Relaxed structures: Fm-3m Co2FeAl(110) on Pnma CaTiO3(001)

2 cells of Co2FeAl(110) on 1 of CaTiO3(001), with [001] along [100]; the film is strained by −3.5% and −4.5% in the plane and +4.4% along its normal. The learned potential PET-MAD placed the film on the substrate, for up to three pairs of terminations. DFT then relaxed up to 6 Å on each side of the interface, with the rest of the substrate held and the rest of the film rigid, and the same atoms of each slab alone.

The interface (12 Al, 14 Ca, 24 Co, 12 Fe, 42 O and 14 Ti atoms), relaxed in r2SCAN+rVV10:
118
Lattice="5.4441 0 0 0 7.62 0 0 0 44.8" pbc="T T F"
O 1.772 0.066 7.257
O 1.772 3.748 7.257
O 5.259 5.718 7.731
Ca 2.885 5.718 7.956
Ca 2.925 1.909 8.168
O 5.277 1.907 8.195
Ti 0.283 3.86 8.184
Ti 0.284 7.574 8.183
O 3.809 4.017 9.264
O 3.809 7.417 9.265
O 1.05 4.062 9.812
O 1.051 7.368 9.81
O 2.573 1.905 10.443
Ti 2.793 0.005 10.818
Ti 2.794 3.811 10.819
Ca 5.234 5.717 10.835
Ca 0.244 1.906 10.893
O 2.837 5.715 11.233
O 4.298 0.312 11.967
O 4.297 3.498 11.967
O 1.579 0.304 12.404
O 1.579 3.506 12.404
O 0.099 5.715 13.118
Ti 0 0 13.526
Ca 2.947 1.905 13.482
Ti 0 3.81 13.526
Ca 2.497 5.715 13.57
O 5.345 1.905 13.934
O 3.865 4.114 14.648
O 3.865 7.316 14.648
O 1.143 4.114 15.085
O 1.143 7.316 15.085
O 2.623 1.905 15.799
Ti 2.722 0 16.207
Ti 2.722 3.81 16.207
Ca 5.219 5.715 16.163
Ca 0.225 1.905 16.251
O 2.821 5.715 16.615
O 4.302 0.304 17.329
O 4.302 3.506 17.329
O 1.579 0.304 17.766
O 1.579 3.506 17.766
O 0.099 5.715 18.48
Ca 2.947 1.905 18.845
Ti 0 0 18.888
Ti 0 3.81 18.888
Ca 2.497 5.715 18.932
O 5.345 1.905 19.297
O 3.866 4.105 19.991
O 3.866 7.325 19.991
O 1.15 4.105 20.469
O 1.151 7.325 20.469
O 2.63 1.905 21.187
Ca 5.209 5.715 21.51
Ca 0.247 1.905 21.567
Ti 2.697 3.81 21.574
Ti 2.697 7.618 21.575
O 2.862 5.715 21.943
O 4.418 0.259 22.584
O 4.417 3.551 22.584
O 1.685 0.245 23.199
O 1.685 3.564 23.2
O 0.178 5.715 23.926
Ti 5.328 0.019 24.16
Ti 5.328 3.79 24.16
Ca 2.52 5.714 24.222
Ca 2.777 1.904 24.437
O 0.009 1.905 24.613
O 3.795 4.014 25.148
O 3.794 7.415 25.146
Co 5.411 1.897 27.004
Fe 4.003 3.798 27.037
Fe 4.003 7.616 27.035
Al 1.332 3.8 27.179
Co 5.412 5.707 27.176
Al 1.332 7.614 27.178
Co 2.668 1.897 27.325
Co 2.671 5.707 27.302
Fe 1.307 1.896 29.201
Al 4.068 1.896 29.191
Co 2.693 3.801 29.215
Co 5.394 3.8 29.172
Fe 1.317 5.706 29.218
Al 4.054 5.706 29.219
Co 2.693 7.612 29.215
Co 5.394 7.612 29.172
Co 2.682 1.896 31.237
Co 5.394 1.896 31.238
Al 1.316 3.8 31.227
Fe 4.04 3.8 31.236
Co 5.396 5.706 31.246
Al 1.316 7.613 31.227
Fe 4.04 7.612 31.236
Co 2.682 5.706 31.251
Fe 1.317 1.896 33.27
Al 4.039 1.896 33.27
Co 2.678 3.801 33.27
Co 5.4 3.801 33.27
Fe 1.317 5.706 33.27
Al 4.039 5.706 33.27
Co 2.678 7.611 33.27
Co 5.4 7.611 33.27
Co 2.678 1.896 35.354
Co 5.4 1.896 35.354
Al 1.317 3.801 35.354
Fe 4.039 3.801 35.354
Co 2.678 5.706 35.354
Co 5.4 5.706 35.354
Al 1.317 7.611 35.354
Fe 4.039 7.611 35.354
Fe 1.317 1.896 37.438
Al 4.039 1.896 37.438
Co 2.678 3.801 37.438
Co 5.4 3.801 37.438
Fe 1.317 5.706 37.438
Al 4.039 5.706 37.438
Co 2.678 7.611 37.438
Co 5.4 7.611 37.438

The strained slab of Fm-3m Co2FeAl(110) alone (12 Al, 24 Co and 12 Fe atoms), relaxed in r2SCAN+rVV10:
48
Lattice="5.4441 0 0 0 7.62 0 0 0 24" pbc="T T F"
Al 1.243 3.799 6.793
Al 1.243 7.608 6.793
Co 2.61 1.893 6.946
Co 5.32 1.893 6.946
Co 2.61 5.704 6.946
Co 5.32 5.703 6.946
Fe 3.965 3.799 6.988
Fe 3.965 7.609 6.988
Co 2.59 3.799 8.947
Co 5.34 3.799 8.947
Co 2.59 7.609 8.947
Co 5.34 7.609 8.947
Fe 1.243 1.893 8.952
Al 3.965 1.893 8.991
Fe 1.243 5.704 8.952
Al 3.965 5.704 8.991
Co 2.605 1.893 11.001
Co 5.326 1.893 11
Al 1.243 3.799 11.01
Fe 3.965 3.799 11.005
Co 2.605 5.703 11.001
Co 5.326 5.703 11
Al 1.243 7.608 11.01
Fe 3.965 7.608 11.005
Fe 1.243 1.893 13.042
Al 3.965 1.893 13.042
Co 2.604 3.799 13.042
Co 5.326 3.799 13.042
Fe 1.243 5.704 13.042
Al 3.965 5.704 13.042
Co 2.604 7.609 13.042
Co 5.326 7.609 13.042
Co 2.604 1.893 15.126
Co 5.326 1.893 15.126
Al 1.243 3.799 15.126
Fe 3.965 3.799 15.126
Co 2.604 5.704 15.126
Co 5.326 5.704 15.126
Al 1.243 7.609 15.126
Fe 3.965 7.609 15.126
Fe 1.243 1.893 17.21
Al 3.965 1.893 17.21
Co 2.604 3.799 17.21
Co 5.326 3.799 17.21
Fe 1.243 5.704 17.21
Al 3.965 5.704 17.21
Co 2.604 7.609 17.21
Co 5.326 7.609 17.21
